Relaxed crystal structures

CaTi3Bi4 (Fmmm), relaxed in r2SCAN:
{"group": "Fmmm", "cell": {"a": 5.943, "b": 10.41, "c": 25.235}, "sites": [["Ca", "8i", 0, 0, 0.1951], ["Ti", "8i", 0, 0, 0.4097], ["Ti", "16j", 0.25, 0.25, 0.0936], ["Bi", "8h", 0, 0.33, 0], ["Bi", "8i", 0, 0, 0.0681], ["Bi", "16m", 0, 0.1598, 0.3154]]}

CaTi3Bi4 (P-3m1), relaxed in r2SCAN:
{"group": "P-3m1", "cell": {"a": 5.766, "c": 17.905}, "sites": [["Ca", "2d", "1/3", "2/3", 0.0758], ["Bi", "2d", "2/3", "1/3", 0.1037], ["Ti", "6i", 0.4978, 0.5022, 0.2408], ["Bi", "2c", 0, 0, 0.2355], ["Bi", "2d", "1/3", "2/3", 0.3806], ["Bi", "2d", "2/3", "1/3", 0.3796]]}

Ti3NbC4 (Cmmm), relaxed in r2SCAN:
{"group": "Cmmm", "cell": {"a": 6.177, "b": 8.729, "c": 3.094}, "sites": [["Ti", "2a", 0, 0, 0], ["Ti", "4f", 0.25, 0.25, 0.5], ["Nb", "2b", 0.5, 0, 0], ["C", "4h", 0.2462, 0, 0.5], ["C", "4i", 0, 0.2484, 0]]}

Ti3NbC4 (R-3m), relaxed in r2SCAN:
{"group": "R-3m", "cell": {"a": 3.094, "c": 30.205}, "sites": [["Nb", "3a", 0, 0, 0], ["Ti", "3b", 0, 0, 0.5], ["Ti", "6c", 0, 0, 0.2483], ["C", "6c", 0, 0, 0.1255], ["C", "6c", 0, 0, 0.3764]]}
